Relaxed point defects in Ge3Si2 (P41212)

Each is one defect in a periodic cell, named by the atoms that it adds and removes. Nearby atoms may have rearranged, and its site needn't be the most stable one. Unless it was free, the lattice is the bulk crystal's, which may come from another functional.

One interstitial Si atom (Ge72Si49, charge +3, atomic moments summing to 0.6 μB), relaxed in r2SCAN+rVV10:
121
Lattice="-9.0134 9.0134 -5.3712 9.0134 9.0134 -5.3712 0 -9.0134 -10.7423" pbc="T T T"
Ge 1.829 7.15 -20.156
Ge -0.206 10.413 -19.228
Si 1.189 5.103 -19.112
Ge -2.664 6.353 -18.811
Ge 1.396 8.778 -18.384
Ge 3.054 4.255 -17.926
Si -0.611 5.722 -17.759
Ge -4.29 5.908 -17.03
Ge 0.192 7.622 -16.565
Si -1.211 3.904 -16.411
Ge -6.379 2.658 -16.148
Ge 2.667 2.656 -16.105
Ge -1.358 0.22 -15.691
Ge 7.621 0.216 -15.675
Si 3.866 7.786 -15.739
Ge -1.396 9.24 -15.679
Ge -3.078 4.744 -15.211
Ge 5.943 4.702 -15.162
Si 0.601 3.287 -15.069
Si 0.593 12.3 -15.056
Ge 1.872 -1.85 -14.772
Ge 1.75 7.145 -14.744
Si -3.297 -0.599 -14.569
Si 5.731 -0.595 -14.48
Si -3.279 8.422 -14.48
Ge -4.762 3.191 -14.389
Ge 4.299 3.111 -14.328
Ge -0.182 1.384 -13.867
Ge -0.214 10.414 -13.856
Si 1.242 -3.914 -13.733
Si 1.214 5.067 -13.693
Ge -2.609 -2.723 -13.468
Ge -2.649 6.364 -13.425
Si -3.915 1.276 -13.181
Si 5.118 1.217 -13.139
Ge 1.428 -0.219 -12.998
Ge 1.394 8.817 -12.982
Ge 3.126 -4.719 -12.529
Ge -5.905 4.303 -12.499
Ge 3.121 4.294 -12.51
Si -0.55 -3.312 -12.363
Si -0.594 5.744 -12.372
Si -0.596 14.735 -12.379
Ge -1.807 1.911 -12.115
Ge 7.173 1.851 -12.087
Ge -1.85 10.861 -12.086
Si -3.228 -0.72 -11.872
Si -5.744 0.604 -11.785
Si 3.307 0.6 -11.79
Si 3.293 9.607 -11.789
Ge -4.284 5.911 -11.654
Ge -4.309 -3.2 -11.62
Ge 4.716 5.907 -11.64
Ge 0.27 -1.417 -11.177
Ge 0.218 7.629 -11.16
Ge 0.202 16.633 -11.183
Si -1.212 -5.119 -11.036
Si 7.797 3.907 -11.033
Si -1.208 3.957 -10.992
Si -1.221 12.922 -11.042
Ge 2.643 11.67 -10.75
Ge -6.339 2.68 -10.72
Ge 2.681 2.658 -10.738
Si 3.925 -1.215 -10.451
Si -5.103 7.798 -10.454
Si 3.917 7.801 -10.444
Ge -1.334 0.223 -10.305
Ge -1.397 9.236 -10.313
Ge -3.109 4.746 -9.823
Ge 5.916 4.725 -9.828
Ge -3.104 13.737 -9.843
Si 0.603 -5.725 -9.687
Si 0.621 3.294 -9.698
Si 0.584 12.291 -9.698
Ge 1.879 -1.851 -9.379
Ge -7.153 7.168 -9.394
Ge 1.857 7.172 -9.395
Si -3.286 8.428 -9.121
Si 5.73 8.412 -9.101
Si -3.276 -0.591 -9.032
Ge -4.708 3.137 -8.96
Ge 4.306 3.117 -8.965
Ge -4.709 12.127 -8.979
Ge 4.284 12.098 -8.971
Ge -0.213 10.403 -8.487
Ge -0.166 1.45 -8.41
Si -7.799 5.108 -8.356
Si 1.222 -3.914 -8.346
Si 1.23 5.115 -8.34
Ge -2.645 6.38 -8.061
Ge 6.364 6.355 -8.055
Ge -2.633 -2.672 -8.034
Si 5.107 1.221 -7.769
Si -3.911 10.235 -7.775
Si 5.117 10.226 -7.76
Si -3.914 1.258 -7.749
Ge 1.409 -0.227 -7.607
Ge -7.617 8.794 -7.623
Ge 1.404 8.806 -7.619
Ge -5.923 4.292 -7.15
Ge 3.117 4.294 -7.149
Si -0.573 -3.291 -6.986
Si -0.595 5.731 -7.013
Ge -1.853 1.842 -6.679
Ge -1.855 10.866 -6.724
Si 3.299 0.604 -6.42
Si -5.723 9.615 -6.435
Si 3.3 9.61 -6.424
Ge -4.306 5.912 -6.322
Ge 4.723 5.906 -6.29
Ge 0.22 -1.396 -5.788
Ge 0.235 7.603 -5.799
Si -1.188 3.92 -5.665
Ge 2.668 2.662 -5.376
Si -5.147 7.78 -5.107
Si 3.925 7.799 -5.085
Ge -1.392 0.202 -4.922
Ge -3.15 4.671 -4.54
Si 0.611 3.282 -4.316
Ge -0.203 1.396 -3.115
Ge -1.838 1.839 -1.344

One interstitial Ge atom (Ge73Si48, charge +3, atomic moments summing to 0.6 μB), relaxed in r2SCAN+rVV10:
121
Lattice="-9.0134 9.0134 -5.3712 9.0134 9.0134 -5.3712 0 -9.0134 -10.7423" pbc="T T T"
Ge 1.85 7.161 -20.143
Ge -0.223 10.407 -19.231
Si 1.227 5.1 -19.093
Ge -2.662 6.36 -18.845
Ge 1.378 8.794 -18.381
Ge 3.113 4.289 -17.901
Si -0.591 5.798 -17.788
Ge -4.365 5.961 -17.128
Si -1.184 3.952 -16.475
Ge 0.209 7.642 -16.528
Ge -6.418 2.645 -16.169
Ge 2.691 2.651 -16.136
Si 3.901 7.778 -15.816
Ge -1.351 0.096 -15.682
Ge 7.623 0.218 -15.687
Ge -1.399 9.247 -15.678
Ge 5.898 4.716 -15.202
Ge -3.18 4.901 -15.236
Si 0.63 3.279 -15.089
Si 0.576 12.301 -15.039
Ge 1.887 -1.887 -14.777
Ge 1.838 7.162 -14.764
Ge -2.378 2.436 -14.738
Si 5.731 -0.582 -14.493
Si -3.28 8.438 -14.474
Si -3.291 -0.636 -14.448
Ge 4.295 3.105 -14.338
Ge -4.898 3.171 -14.311
Ge -0.087 1.327 -13.847
Ge -0.22 10.405 -13.845
Si 1.196 -3.939 -13.738
Si 1.213 5.093 -13.724
Ge -2.66 -2.7 -13.412
Ge -2.645 6.407 -13.368
Si -3.957 1.177 -13.071
Si 5.117 1.219 -13.139
Ge 1.391 8.796 -12.993
Ge 1.479 -0.314 -12.94
Ge 3.095 -4.742 -12.556
Ge 3.104 4.285 -12.527
Si -0.598 -3.314 -12.376
Ge -5.965 4.352 -12.411
Si -0.586 5.712 -12.372
Si -0.603 14.741 -12.377
Ge 7.167 1.855 -12.087
Ge -1.853 10.858 -12.077
Ge -1.815 1.818 -12.032
Si 3.324 0.612 -11.773
Si 3.277 9.605 -11.79
Si -5.797 0.587 -11.748
Ge 4.708 5.897 -11.65
Ge -4.305 -3.122 -11.646
Ge -4.283 5.915 -11.616
Ge 0.217 -1.446 -11.155
Ge 0.212 7.613 -11.175
Ge 0.208 16.625 -11.168
Si -1.236 -5.116 -11.034
Si -1.211 3.914 -11.018
Si 7.79 3.907 -11.027
Si -1.221 12.922 -11.043
Ge -6.368 2.658 -10.69
Ge 2.663 2.666 -10.736
Ge 2.662 11.667 -10.738
Si 3.911 7.792 -10.458
Si 3.907 -1.21 -10.42
Si -5.113 7.8 -10.427
Ge -1.385 0.143 -10.256
Ge -1.409 9.219 -10.312
Ge -3.112 13.725 -9.853
Ge -3.111 4.702 -9.817
Ge 5.905 4.723 -9.833
Si 0.574 -5.726 -9.682
Si 0.601 3.268 -9.688
Si 0.6 12.319 -9.707
Ge 1.852 -1.851 -9.373
Ge 1.855 7.143 -9.415
Ge -7.17 7.158 -9.39
Si -3.316 -0.608 -9.091
Si -3.283 8.403 -9.102
Si 5.719 8.413 -9.108
Ge 4.305 3.112 -8.966
Ge -4.709 12.111 -8.983
Ge 4.296 12.116 -8.971
Ge -4.719 3.103 -8.941
Ge -0.211 1.39 -8.469
Ge -0.157 10.396 -8.528
Si 1.225 5.088 -8.357
Si 1.198 -3.907 -8.344
Si -7.8 5.102 -8.338
Ge -2.666 -2.674 -8.058
Ge 6.358 6.356 -8.064
Ge -2.656 6.346 -8.049
Si -3.915 1.21 -7.751
Si 5.097 1.224 -7.754
Si -3.928 10.215 -7.769
Si 5.113 10.231 -7.771
Ge 1.393 -0.22 -7.6
Ge -7.621 8.787 -7.616
Ge 1.437 8.79 -7.648
Ge -5.913 4.297 -7.138
Ge 3.109 4.279 -7.149
Si -0.612 -3.286 -6.989
Si -0.602 5.68 -7.023
Ge -1.837 10.826 -6.757
Ge -1.857 1.83 -6.703
Si 3.291 0.586 -6.416
Si -5.727 9.589 -6.418
Si 3.305 9.602 -6.431
Ge -4.292 5.898 -6.279
Ge 4.716 5.894 -6.295
Ge 0.297 7.545 -5.858
Ge 0.207 -1.401 -5.787
Si -1.222 3.888 -5.66
Ge 2.657 2.645 -5.379
Si -5.102 7.787 -5.073
Si 3.933 7.794 -5.097
Ge -1.404 0.202 -4.931
Ge -3.109 4.708 -4.468
Si 0.595 3.258 -4.332
Ge -0.213 1.382 -3.114
Ge -1.846 1.842 -1.348

One interstitial Si atom (Ge72Si49, charge +2), loosely relaxed in r2SCAN+rVV10:
121
Lattice="-9.0134 9.0134 -5.3712 9.0134 9.0134 -5.3712 0 -9.0134 -10.7423" pbc="T T T"
Ge 1.858 7.176 -20.141
Ge -0.213 10.408 -19.219
Si 1.223 5.113 -19.093
Ge -2.643 6.355 -18.822
Ge 1.407 8.801 -18.362
Ge 3.117 4.3 -17.901
Si -0.592 5.738 -17.756
Ge -4.27 5.901 -17.045
Ge 0.213 7.624 -16.545
Si -1.218 3.925 -16.416
Ge -6.339 2.68 -16.134
Ge 2.655 2.668 -16.129
Si 3.899 7.802 -15.817
Ge -1.401 0.231 -15.694
Ge 7.619 0.215 -15.669
Ge -1.386 9.23 -15.666
Ge -3.101 4.733 -15.206
Ge 5.829 4.706 -15.224
Si 0.598 3.316 -15.08
Si 0.599 12.301 -15.035
Ge 1.872 -1.839 -14.808
Ge 1.842 7.178 -14.764
Si -3.294 -0.569 -14.499
Si 5.723 -0.597 -14.483
Si -3.283 8.427 -14.476
Ge -4.716 3.122 -14.353
Ge 4.253 3.075 -14.308
Ge -0.221 1.43 -13.888
Ge -0.211 10.408 -13.84
Si 1.261 -3.9 -13.749
Si 1.204 5.118 -13.721
Ge -2.662 -2.634 -13.46
Ge -2.656 6.364 -13.433
Ge 6.261 6.38 -13.35
Ge 1.464 -0.135 -13.1
Si -3.915 1.231 -13.141
Si 5.124 1.212 -13.128
Ge 1.399 8.804 -12.987
Ge 3.13 -4.709 -12.534
Si -0.577 -3.255 -12.454
Ge -5.853 4.275 -12.483
Ge 3.07 4.281 -12.508
Si -0.602 5.74 -12.374
Si -0.594 14.747 -12.365
Ge 7.173 1.834 -12.077
Ge -1.85 1.878 -12.107
Ge -1.851 10.865 -12.08
Si -5.721 0.607 -11.793
Si 3.302 0.616 -11.792
Si 3.285 9.623 -11.792
Ge -4.302 -3.073 -11.689
Ge -4.276 5.928 -11.647
Ge 4.642 5.872 -11.56
Ge 0.27 -1.291 -11.264
Ge 0.209 7.628 -11.168
Ge 0.219 16.639 -11.167
Si -1.212 -5.105 -11.081
Si -1.215 3.925 -11.032
Si 7.773 3.867 -10.985
Si -1.214 12.926 -11.035
Ge -6.36 2.65 -10.714
Ge 2.651 2.653 -10.721
Ge 2.657 11.685 -10.743
Si 3.951 -1.212 -10.492
Si -5.106 7.804 -10.443
Si 3.894 7.826 -10.426
Ge -1.407 0.256 -10.315
Ge -1.4 9.238 -10.307
Ge -3.101 4.732 -9.829
Ge 5.9 4.706 -9.792
Ge -3.104 13.738 -9.846
Si 0.606 -5.738 -9.694
Si 0.595 3.3 -9.687
Si 0.599 12.31 -9.689
Si -0.762 -3.044 -9.619
Ge 1.896 -1.814 -9.396
Ge -7.16 7.169 -9.387
Ge 1.835 7.18 -9.386
Si -3.304 -0.565 -9.113
Si -3.287 8.426 -9.109
Si 5.732 8.418 -9.106
Ge -4.716 3.13 -8.963
Ge -4.707 12.126 -8.98
Ge 4.299 12.135 -8.979
Ge 4.281 3.102 -8.95
Ge -0.214 1.412 -8.483
Ge -0.216 10.422 -8.491
Si 1.233 -3.913 -8.312
Si -7.798 5.112 -8.338
Si 1.218 5.113 -8.344
Ge -2.655 6.368 -8.06
Ge 6.37 6.362 -8.052
Si -3.913 1.241 -7.756
Si 5.102 1.218 -7.759
Si -3.905 10.242 -7.77
Si 5.084 10.238 -7.781
Ge 1.393 -0.196 -7.62
Ge -7.616 8.807 -7.619
Ge 1.382 8.814 -7.617
Ge -5.906 4.304 -7.142
Ge 3.102 4.3 -7.144
Si -0.6 5.735 -7.012
Si -0.616 -3.302 -6.904
Ge -1.849 1.861 -6.711
Ge -1.847 10.878 -6.722
Si 3.29 0.599 -6.416
Si -5.723 9.619 -6.434
Si 3.283 9.616 -6.432
Ge -4.296 5.919 -6.293
Ge 4.725 5.902 -6.296
Ge 0.219 -1.363 -5.79
Ge 0.199 7.624 -5.804
Si -1.213 3.923 -5.667
Ge 2.663 2.663 -5.372
Si -5.106 7.807 -5.088
Si 3.929 7.802 -5.109
Ge -1.404 0.237 -4.935
Ge -3.107 4.728 -4.477
Si 0.603 3.299 -4.333
Ge -0.194 1.413 -3.123
Ge -1.859 1.803 -1.359
